Relaxed structures from a DFT study of a free-standing (110) film of 8 cation layers cut from monoclinic (P21/c) HfO2; with 3 H2O taken up on each face per 38 Å² cell

They can include metastable forms, forms that only their symmetry keeps from distorting, and reference structures, such as a clean host or a free molecule. Many lattices were held, and may come from another functional. Learned potentials proposed many of the starting structures, and made any amorphous part.

A film (12 H, 16 Hf and 38 O atoms), relaxed in r2SCAN+rVV10:
66
Lattice="5.2489 0 0 -0.8223 7.2154 0 0 0 31.4" pbc="T T F"
H 0.395 4.555 7.007
H 0.082 0.219 7.109
H 3.523 5.475 7.597
O 3.783 7.086 7.632
H 2.326 4.393 7.796
O 3.343 4.496 7.771
O 0.779 4.44 7.879
H 2.56 2.013 8.343
H 1.446 6.021 8.593
O 3.136 2.14 9.106
O 1.739 6.614 9.312
O 0.449 1.984 9.361
Hf 4.64 3.788 9.387
Hf 4.503 0.349 9.632
O 4.457 5.747 10.039
O 1.106 4.111 10.571
Hf 1.882 2.247 10.93
O 3.707 3.337 11.219
Hf 0.996 6.047 11.196
O 3.237 0.52 11.378
O 0.617 0.572 11.415
O -0.316 5.487 12.842
O 2.312 5.575 12.777
O 1.823 2.735 12.912
Hf 4.529 0.061 13.045
Hf 3.633 3.837 13.205
O 4.456 2.017 13.611
O 1.068 0.331 14.197
Hf 1.084 5.711 14.564
Hf 1.009 2.298 14.753
O 2.872 6.852 14.867
O 2.417 4 15.011
O -0.213 4.068 14.957
O 2.303 1.846 16.388
O 4.932 1.778 16.442
O 1.025 6.21 16.532
Hf 3.71 3.548 16.646
Hf 3.635 0.135 16.835
O 3.651 5.515 17.203
O 0.263 3.829 17.788
Hf 1.086 2.009 18.194
Hf 0.19 5.785 18.354
O 2.896 3.111 18.488
O 2.408 0.272 18.622
O 5.035 0.359 18.557
O 1.481 5.326 20.021
O 4.101 5.273 19.984
O 1.012 2.508 20.18
Hf 2.901 7.014 20.203
Hf 2.836 3.598 20.469
O 3.612 1.734 20.829
O 0.261 0.099 21.36
Hf 0.215 5.497 21.767
Hf 0.079 2.058 22.013
O 4.268 3.862 22.038
O 2.157 6.446 22.086
O 1.582 3.707 22.293
H 2.451 7.038 22.806
H 2.158 3.834 23.056
O 3.942 1.405 23.521
O 1.379 1.35 23.627
H 2.396 1.453 23.604
H 1.198 0.372 23.802
O 0.114 5.975 23.767
H -0.605 5.621 24.295
H 4.327 1.288 24.393

A film (12 H, 16 Hf and 38 O atoms), relaxed in r2SCAN+rVV10:
66
Lattice="5.2489 0 0 -0.8223 7.2154 0 0 0 31.5" pbc="T T F"
H 0.418 4.55 7.011
H 0.103 0.214 7.113
H 3.547 5.468 7.599
O 3.805 7.08 7.636
H 2.35 4.386 7.797
O 3.367 4.489 7.771
O 0.804 4.434 7.883
H 2.585 2.007 8.347
H 1.471 6.014 8.599
O 3.161 2.134 9.11
O 1.764 6.608 9.319
O 0.474 1.978 9.366
Hf 4.664 3.783 9.39
Hf 4.527 0.343 9.637
O 4.482 5.741 10.043
O 1.13 4.106 10.575
Hf 1.906 2.242 10.935
O 3.73 3.333 11.223
Hf 1.019 6.041 11.202
O 3.261 0.515 11.383
O 0.641 0.567 11.421
O -0.293 5.482 12.85
O 2.334 5.57 12.784
O 1.846 2.73 12.916
Hf 4.551 0.055 13.051
Hf 3.656 3.832 13.211
O 4.479 2.012 13.615
O 1.09 0.326 14.204
Hf 1.107 5.707 14.573
Hf 1.031 2.294 14.757
O 2.893 6.849 14.875
O 2.439 3.995 15.016
O -0.191 4.062 14.965
O 2.323 1.842 16.393
O 4.955 1.773 16.45
O 1.046 6.203 16.542
Hf 3.731 3.545 16.655
Hf 3.655 0.129 16.845
O 3.671 5.511 17.211
O 0.28 3.824 17.802
Hf 1.107 2.004 18.193
Hf 0.209 5.782 18.369
O 2.913 3.108 18.493
O 2.425 0.273 18.627
O 5.052 0.356 18.572
O 1.495 5.329 20.026
O 4.116 5.272 19.999
O 1.035 2.5 20.187
Hf 2.911 7.017 20.218
Hf 2.865 3.601 20.478
O 3.617 1.729 20.851
O 0.252 0.094 21.39
Hf 0.22 5.493 21.793
Hf 0.141 2.064 21.993
O 4.289 3.844 22.053
O 2.155 6.431 22.094
O 1.605 3.738 22.271
H 2.412 6.96 22.862
H 2.145 3.836 23.063
O 1.341 1.463 23.591
H 2.783 1.537 23.604
O 3.845 1.454 23.589
H 1.161 0.526 23.83
O 0.107 5.924 23.785
H -0.539 5.468 24.328
H 4.179 1.413 24.489

A film (12 H, 16 Hf and 38 O atoms), relaxed in r2SCAN+rVV10:
66
Lattice="5.2489 0 0 -0.8223 7.2154 0 0 0 31.5" pbc="T T F"
H 4.29 0.306 7.02
H 0.341 4.536 7.113
H 3.486 5.42 7.688
O 3.895 7 7.704
H 2.308 4.303 7.873
O 3.317 4.441 7.858
O 0.747 4.308 7.954
H 1.198 1.939 8.472
H 1.427 5.946 8.681
O 0.642 1.893 9.26
O 3.316 2.077 9.322
O 1.731 6.532 9.399
Hf 4.593 3.745 9.483
Hf 4.44 0.318 9.674
O 4.427 5.699 10.096
O 1.088 4.032 10.655
Hf 2.021 2.224 11.005
Hf 0.959 5.996 11.274
O 0.589 0.598 11.409
O 3.743 3.382 11.371
O 3.219 0.445 11.482
O -0.325 5.501 12.926
O 2.295 5.541 12.869
O 1.882 2.685 13.011
Hf 4.531 0.059 13.12
Hf 3.637 3.842 13.337
O 4.482 2.01 13.697
O 1.08 0.323 14.269
Hf 1.09 5.71 14.649
Hf 1.025 2.286 14.832
O 2.884 6.843 14.945
O -0.204 4.064 15.043
O 2.415 3.995 15.122
O 2.317 1.831 16.476
O 4.946 1.768 16.529
O 1.036 6.206 16.618
Hf 3.722 3.535 16.742
Hf 3.649 0.125 16.919
O 3.664 5.505 17.289
O 0.278 3.819 17.877
Hf 1.1 1.997 18.28
Hf 0.205 5.775 18.441
O 5.049 0.348 18.643
O 2.909 3.099 18.577
O 2.423 0.261 18.709
O 1.495 5.314 20.109
O 4.115 5.262 20.071
O 1.026 2.496 20.268
Hf 2.915 7.003 20.289
Hf 2.85 3.587 20.558
O 3.626 1.723 20.917
O 0.276 0.087 21.446
Hf 0.23 5.486 21.854
Hf 0.093 2.046 22.1
O 4.283 3.85 22.125
O 2.171 6.435 22.173
O 1.596 3.695 22.382
H 2.465 7.029 22.892
H 2.171 3.821 23.146
O 3.955 1.392 23.607
O 1.391 1.337 23.717
H 2.408 1.44 23.692
H 1.211 0.358 23.889
O 0.13 5.962 23.856
H -0.602 5.621 24.375
H 4.341 1.279 24.48
